Relaxed structures: Ca0.5Pb0.5Zr0.5Hf0.5O3/SrHfO3 on Ca0.5Pb0.5Zr0.5Hf0.5O3(001)

Each layer is strained to the substrate's lattice, and an alloy is one ordered cell. In a superlattice, the layers' middles were held while the interfaces relaxed.

Bulk SrHfO3, strained in its (001) plane, started from a⁻a⁻c⁺ tilts (SrHfO3), relaxed in r2SCAN:
{"group": "Pnma", "cell": {"a": 5.743, "b": 8.202, "c": 5.743}, "sites": [["Hf", "4a", 0, 0, 0], ["O", "4c", 0.0145, 0.25, 0.0668], ["O", "8d", 0.2135, 0.0352, 0.7136], ["Sr", "4c", 0.0261, 0.75, 0.4952]]}

Bulk SrHfO3, strained in its (001) plane, started from a⁻a⁻c⁻ tilts (SrHfO3), relaxed in r2SCAN:
{"group": "C2/c", "cell": {"a": 10.045, "b": 5.743, "c": 5.743, "beta": 124.65}, "sites": [["Hf", "4d", 0.25, 0.25, 0.5], ["O", "4e", 0, 0.2903, 0.25], ["O", "8f", 0.2321, 0.0491, 0.1831], ["Sr", "4e", 0, 0.2561, 0.75]]}

A superlattice of the two layers (5 Ca, 18 Hf, 72 O, 6 Pb, 13 Sr and 6 Zr atoms), relaxed in r2SCAN:
120
Lattice="5.743 0 0 0 5.743 0 -0.0151 -0.0235 49.0029" pbc="T T T"
Zr 0.001 0.013 0.016
O 4.5 4.072 0.28
O 3.983 1.131 0.362
Pb 5.692 2.791 2.004
O 2.445 3.099 2.026
Ca 2.903 5.505 2.042
O 0.541 5.732 2.048
O 4.031 1.148 3.657
O 4.521 4.096 3.712
Hf 5.735 0.001 4.068
Zr 2.871 2.859 4.063
O 1.218 1.631 4.411
O 1.695 4.571 4.47
Ca 2.82 0.211 6.096
O 3.303 2.626 6.103
Pb 0.057 2.996 6.091
O 5.182 5.719 6.087
O 1.71 4.562 7.719
O 1.23 1.638 7.777
Hf 2.866 2.863 8.126
Zr 5.738 5.734 8.126
O 4.022 1.164 8.533
O 4.502 4.088 8.474
O 2.429 3.099 10.149
O 0.547 0 10.166
Pb 5.676 2.735 10.159
Ca 2.909 5.512 10.153
O 4.036 1.152 11.777
O 4.512 4.093 11.84
Zr 2.863 2.859 12.189
Hf 5.735 5.73 12.189
O 1.214 1.625 12.537
O 1.691 4.565 12.6
Ca 2.817 0.205 14.224
O 3.297 2.618 14.228
Pb 0.05 2.982 14.218
O 5.179 5.718 14.211
O 1.71 4.559 15.846
O 1.216 1.637 15.901
Hf 2.864 2.853 16.247
Zr 5.73 5.727 16.244
O 4.503 4.074 16.598
O 4.011 1.147 16.653
O 0.539 0.015 18.279
Pb 5.685 2.727 18.291
O 2.42 3.073 18.26
Ca 2.901 5.494 18.273
O 4.013 1.134 19.937
O 4.461 4.114 19.961
Zr 2.848 2.841 20.3
Hf 5.731 5.709 20.294
O 1.191 1.619 20.642
O 1.626 4.505 20.633
Sr 2.824 0.121 22.365
O 3.245 2.748 22.366
Pb 0.042 2.902 22.392
O 5.331 5.722 22.357
O 1.232 1.614 24.142
O 1.652 4.513 24.156
Hf 2.872 2.854 24.43
Hf 5.723 5.704 24.411
O 4.105 1.225 24.727
O 4.479 4.107 24.755
O 0.376 0.071 26.461
Sr 5.703 2.688 26.472
O 2.465 2.921 26.465
Sr 2.884 5.577 26.467
O 4.089 1.207 28.223
O 4.5 4.077 28.217
Hf 2.858 2.849 28.511
Hf 5.73 5.719 28.506
O 1.216 1.619 28.803
O 1.629 4.491 28.797
Sr 2.83 0.128 30.555
O 3.245 2.765 30.555
Sr 0.013 2.999 30.555
O 5.342 5.634 30.554
O 1.211 1.622 32.31
O 1.63 4.494 32.31
Hf 2.856 2.848 32.598
Hf 5.728 5.72 32.598
O 4.083 1.202 32.887
O 4.502 4.074 32.887
O 0.368 0.06 34.649
Sr 5.7 2.698 34.649
O 2.473 2.932 34.649
Sr 2.884 5.57 34.649
O 4.083 1.202 36.411
O 4.502 4.074 36.411
Hf 2.856 2.848 36.7
Hf 5.728 5.72 36.7
O 1.211 1.622 36.988
O 1.63 4.494 36.988
Sr 2.829 0.127 38.75
O 3.24 2.765 38.75
Sr 0.013 2.998 38.75
O 5.345 5.636 38.75
O 1.211 1.622 40.512
O 1.628 4.493 40.51
Hf 2.855 2.848 40.799
Hf 5.727 5.72 40.8
O 4.083 1.204 41.089
O 4.498 4.076 41.089
O 0.37 0.057 42.849
Sr 5.698 2.701 42.847
Sr 2.883 5.569 42.846
O 2.469 2.934 42.85
O 4.088 1.211 44.592
O 4.492 4.081 44.609
Hf 5.723 -0.017 44.9
Hf 2.857 2.846 44.898
O 1.218 1.615 45.188
O 1.615 4.481 45.196
Sr 2.819 0.121 46.947
Sr 0.017 3.03 46.921
O 5.318 5.642 46.947
O 3.261 2.742 46.953
O 1.184 1.626 48.645
O 1.609 4.467 48.648
Hf 2.831 2.826 48.991
